Relaxed structures: I41/amd TiO2(112) on F-43m GaP(110)

3 cells of TiO2(112) on 4 of GaP(110), with [11-1] along [001]; the film is strained by −0.5% and −4.3% in the plane and +3.1% along its normal. The learned potential PET-MAD placed the film on the substrate, for up to three pairs of terminations. DFT then relaxed up to 6 Å on each side of the interface, with the rest of the substrate held and the rest of the film rigid, and the same atoms of each slab alone.

The interface (40 Ga, 96 O, 40 P and 48 Ti atoms), relaxed in r2SCAN+rVV10:
224
Lattice="0 5.4344 0 -15.3709 0 0 0 0 51.2" pbc="T T F"
P -11.534 1.202 6.641
P -7.692 1.202 6.641
P -3.849 1.202 6.641
P -0.006 1.202 6.641
Ga -13.455 2.338 7.241
Ga -9.613 2.338 7.241
Ga -5.77 2.338 7.241
Ga -1.927 2.338 7.241
Ga -11.529 0.001 8.691
Ga -7.686 0.001 8.691
Ga -3.843 0.001 8.691
Ga -0.001 0.001 8.691
P -13.452 4.078 8.777
P -9.609 4.078 8.777
P -5.766 4.078 8.777
P -1.924 4.078 8.777
P -11.529 1.336 10.668
P -7.686 1.336 10.668
P -3.843 1.336 10.668
P -0.001 1.336 10.668
Ga -13.448 2.704 10.705
Ga -9.606 2.704 10.705
Ga -5.763 2.704 10.705
Ga -1.92 2.704 10.705
Ga -11.528 0 12.604
Ga -7.685 0 12.604
Ga -3.843 0 12.604
Ga 0 0 12.604
P -13.45 4.076 12.604
P -9.607 4.076 12.604
P -5.764 4.076 12.604
P -1.921 4.076 12.604
P -11.528 1.359 14.525
P -7.685 1.359 14.525
P -3.843 1.359 14.525
P 0 1.359 14.525
Ga -13.45 2.717 14.525
Ga -9.607 2.717 14.525
Ga -5.764 2.717 14.525
Ga -1.921 2.717 14.525
Ga -11.528 0 16.447
Ga -7.685 0 16.447
Ga -3.843 0 16.447
Ga 0 0 16.447
P -13.45 4.076 16.447
P -9.607 4.076 16.447
P -5.764 4.076 16.447
P -1.921 4.076 16.447
P -11.528 1.359 18.368
P -7.685 1.359 18.368
P -3.843 1.359 18.368
P 0 1.359 18.368
Ga -13.45 2.717 18.368
Ga -9.607 2.717 18.368
Ga -5.764 2.717 18.368
Ga -1.921 2.717 18.368
Ga -11.546 5.382 20.21
Ga -3.848 0.017 20.329
P -5.764 4.047 20.328
P -13.46 4.061 20.307
P -9.596 4.074 20.262
P -1.927 4.077 20.318
Ga -7.665 5.426 20.287
Ga -0.002 5.432 20.276
P -15.333 1.426 22.145
P -11.555 1.366 22.073
Ga -9.63 2.65 22.124
P -7.721 1.298 22.25
P -3.841 1.408 22.267
Ga -13.429 2.749 22.285
Ga -5.808 2.69 22.301
Ga -1.888 2.74 22.288
Ga -11.463 5.142 23.612
Ga -7.821 5.037 23.891
Ga -3.878 5.204 23.944
Ga -15.274 0.058 23.99
P -1.797 4.187 24.119
P -9.767 3.751 24.154
P -5.786 3.942 24.26
P -13.405 4.116 24.258
O -14.998 0.989 25.575
O -8.226 5.294 25.834
O -3.684 5.291 25.915
O -12.267 1.97 25.993
O -7.483 2.353 25.969
O -2.227 2.239 26.067
Ti -12.389 3.581 26.683
Ti -2.305 3.927 26.711
Ti -13.842 1.226 26.841
Ti -7.407 3.899 26.864
Ti -8.583 1.273 27.015
Ti -3.452 1.275 27.019
O -12.73 5.399 27.635
O -13.814 2.989 27.658
O -3.586 3.161 27.85
O -2.385 0.268 28.007
O -10.238 1.118 28.01
O -8.564 3.028 28.024
O -11.068 3.754 28.016
O -5.04 1.18 28.149
O -0.89 3.804 28.052
O -6.008 3.928 28.092
O -7.68 0.304 28.184
O -15.069 1 28.35
Ti -11.403 5.427 29.048
Ti -15.124 2.72 29.179
Ti -10.007 2.734 29.247
Ti -4.854 2.824 29.182
Ti -1.023 0.003 29.253
Ti -6.166 0.113 29.259
O -11.291 1.686 30.149
O -6.177 1.826 30.209
O -1.043 1.783 30.185
O -10.101 4.457 30.154
O -4.906 4.514 30.217
O -15.229 4.377 30.257
O -13.784 2.478 30.548
O -12.674 5.188 30.521
O -3.596 2.464 30.587
O -8.768 2.435 30.655
O -7.422 5.15 30.687
O -2.319 5.171 30.654
Ti -12.551 1.451 31.598
Ti -7.428 1.451 31.598
Ti -2.304 1.451 31.598
Ti -13.895 4.166 31.601
Ti -8.771 4.166 31.601
Ti -3.647 4.166 31.601
O -13.835 0.443 32.604
O -8.711 0.443 32.604
O -3.587 0.443 32.604
O -12.611 3.159 32.607
O -7.488 3.159 32.607
O -2.364 3.159 32.607
O -11.272 1.15 32.998
O -6.148 1.15 32.998
O -1.024 1.15 32.998
O -15.176 3.869 32.997
O -10.052 3.869 32.997
O -4.929 3.869 32.997
Ti -15.113 0.144 34.003
Ti -9.99 0.144 34.003
Ti -4.866 0.144 34.003
Ti -11.333 2.859 34.007
Ti -6.209 2.859 34.007
Ti -1.086 2.859 34.007
O -15.173 1.852 35.012
O -10.049 1.852 35.012
O -4.926 1.852 35.012
O -11.273 4.571 35.01
O -6.149 4.571 35.01
O -1.026 4.571 35.01
O -12.614 2.562 35.402
O -7.49 2.562 35.402
O -2.367 2.562 35.402
O -13.833 5.278 35.404
O -8.71 5.278 35.404
O -3.586 5.278 35.404
Ti -13.895 1.553 36.412
Ti -8.771 1.553 36.412
Ti -3.647 1.553 36.412
Ti -12.551 4.272 36.409
Ti -7.428 4.272 36.409
Ti -2.304 4.272 36.409
O -12.611 0.546 37.418
O -7.488 0.546 37.418
O -2.364 0.546 37.418
O -13.835 3.264 37.415
O -8.711 3.264 37.415
O -3.587 3.264 37.415
O -15.176 1.256 37.808
O -10.052 1.256 37.808
O -4.929 1.256 37.808
O -11.272 3.972 37.809
O -6.148 3.972 37.809
O -1.024 3.972 37.809
Ti -11.333 0.247 38.818
Ti -6.209 0.247 38.818
Ti -1.086 0.247 38.818
Ti -15.113 2.966 38.814
Ti -9.99 2.966 38.814
Ti -4.866 2.966 38.814
O -11.286 1.938 39.819
O -6.162 1.938 39.819
O -1.039 1.938 39.819
O -15.159 4.655 39.821
O -10.036 4.655 39.821
O -4.912 4.655 39.821
O -13.843 2.624 40.195
O -8.719 2.624 40.195
O -3.595 2.624 40.195
O -12.603 5.341 40.195
O -7.479 5.341 40.195
O -2.355 5.341 40.195
Ti -12.625 1.623 41.2
Ti -7.501 1.623 41.2
Ti -2.378 1.623 41.2
Ti -13.822 4.339 41.2
Ti -8.698 4.339 41.2
Ti -3.574 4.339 41.2
O -13.859 0.564 42.237
O -8.736 0.564 42.237
O -3.612 0.564 42.237
O -12.585 3.281 42.238
O -7.461 3.281 42.238
O -2.337 3.281 42.238
O -11.348 1.198 42.547
O -6.225 1.198 42.547
O -1.101 1.198 42.547
O -15.093 3.915 42.55
O -9.969 3.915 42.55
O -4.845 3.915 42.55
Ti -15.317 0.346 43.57
Ti -10.193 0.346 43.57
Ti -5.069 0.346 43.57
Ti -11.13 3.062 43.57
Ti -6.007 3.062 43.57
Ti -0.883 3.062 43.57
O -15.18 1.858 44.556
O -10.056 1.858 44.556
O -4.933 1.858 44.556
O -11.269 4.576 44.552
O -6.145 4.576 44.552
O -1.022 4.576 44.552

The strained slab of I41/amd TiO2(112) alone (96 O and 48 Ti atoms), relaxed in r2SCAN+rVV10:
144
Lattice="0 5.4344 0 -15.3709 0 0 0 0 32" pbc="T T F"
O -12.613 2.541 6.655
O -7.491 2.541 6.654
O -2.366 2.541 6.655
O -13.832 5.258 6.655
O -8.709 5.258 6.656
O -3.586 5.258 6.655
Ti -13.689 1.337 7.629
Ti -8.565 1.337 7.629
Ti -3.442 1.337 7.629
Ti -12.756 4.054 7.628
Ti -7.633 4.054 7.628
Ti -2.509 4.054 7.628
O -12.516 0.492 8.643
O -7.392 0.492 8.642
O -2.268 0.492 8.642
O -13.928 3.209 8.643
O -8.804 3.209 8.644
O -3.681 3.209 8.643
O -15.129 1.097 8.979
O -10.005 1.097 8.98
O -4.881 1.097 8.98
O -11.316 3.814 8.979
O -6.193 3.814 8.979
O -1.069 3.814 8.979
Ti -11.27 0.03 10.008
Ti -6.146 0.029 10.008
Ti -1.022 0.029 10.008
Ti -15.176 2.747 10.005
Ti -10.052 2.748 10.006
Ti -4.929 2.747 10.006
O -11.273 1.754 11.017
O -6.149 1.754 11.017
O -1.026 1.754 11.018
O -15.172 4.471 11.017
O -10.048 4.471 11.017
O -4.925 4.471 11.017
O -13.84 2.451 11.378
O -8.716 2.451 11.378
O -3.592 2.451 11.378
O -12.606 5.168 11.378
O -7.482 5.168 11.378
O -2.359 5.168 11.378
Ti -12.552 1.429 12.391
Ti -7.428 1.429 12.391
Ti -2.304 1.429 12.391
Ti -13.895 4.144 12.394
Ti -8.771 4.144 12.394
Ti -3.648 4.144 12.394
O -13.835 0.42 13.397
O -8.711 0.42 13.397
O -3.588 0.42 13.397
O -12.612 3.136 13.399
O -7.488 3.136 13.399
O -2.364 3.136 13.399
O -11.272 1.128 13.791
O -6.148 1.128 13.791
O -1.025 1.128 13.791
O -15.176 3.846 13.789
O -10.053 3.846 13.789
O -4.929 3.846 13.789
Ti -15.114 0.122 14.796
Ti -9.99 0.122 14.796
Ti -4.866 0.122 14.796
Ti -11.333 2.837 14.799
Ti -6.21 2.837 14.799
Ti -1.086 2.837 14.799
O -15.174 1.83 15.805
O -10.05 1.83 15.805
O -4.926 1.83 15.805
O -11.273 4.549 15.802
O -6.15 4.549 15.802
O -1.026 4.549 15.802
O -12.614 2.54 16.195
O -7.491 2.54 16.195
O -2.367 2.54 16.195
O -13.834 5.256 16.196
O -8.71 5.256 16.196
O -3.587 5.256 16.196
Ti -13.895 1.531 17.205
Ti -8.771 1.531 17.205
Ti -3.648 1.531 17.205
Ti -12.552 4.25 17.201
Ti -7.428 4.25 17.201
Ti -2.304 4.25 17.201
O -12.612 0.524 18.21
O -7.488 0.524 18.21
O -2.364 0.524 18.21
O -13.835 3.242 18.208
O -8.711 3.242 18.208
O -3.588 3.242 18.208
O -15.176 1.234 18.6
O -10.053 1.234 18.6
O -4.929 1.234 18.6
O -11.272 3.95 18.602
O -6.148 3.95 18.602
O -1.025 3.95 18.602
Ti -11.333 0.225 19.61
Ti -6.21 0.225 19.61
Ti -1.086 0.225 19.61
Ti -15.114 2.944 19.607
Ti -9.99 2.944 19.607
Ti -4.866 2.944 19.607
O -11.286 1.916 20.611
O -6.163 1.916 20.611
O -1.039 1.916 20.611
O -15.16 4.633 20.613
O -10.036 4.633 20.613
O -4.912 4.633 20.613
O -13.843 2.602 20.988
O -8.719 2.602 20.988
O -3.596 2.602 20.988
O -12.603 5.319 20.987
O -7.479 5.319 20.987
O -2.356 5.319 20.987
Ti -12.626 1.6 21.993
Ti -7.502 1.6 21.993
Ti -2.378 1.6 21.993
Ti -13.822 4.316 21.993
Ti -8.698 4.316 21.993
Ti -3.575 4.316 21.993
O -13.86 0.542 23.029
O -8.736 0.542 23.029
O -3.612 0.542 23.029
O -12.585 3.259 23.031
O -7.461 3.259 23.031
O -2.338 3.259 23.031
O -11.349 1.176 23.339
O -6.225 1.176 23.339
O -1.101 1.176 23.339
O -15.093 3.893 23.343
O -9.969 3.893 23.343
O -4.846 3.893 23.343
Ti -15.317 0.324 24.363
Ti -10.193 0.324 24.363
Ti -5.07 0.324 24.363
Ti -11.131 3.04 24.362
Ti -6.007 3.04 24.362
Ti -0.883 3.04 24.362
O -15.18 1.836 25.348
O -10.057 1.836 25.348
O -4.933 1.836 25.348
O -11.269 4.554 25.345
O -6.146 4.554 25.345
O -1.022 4.554 25.345
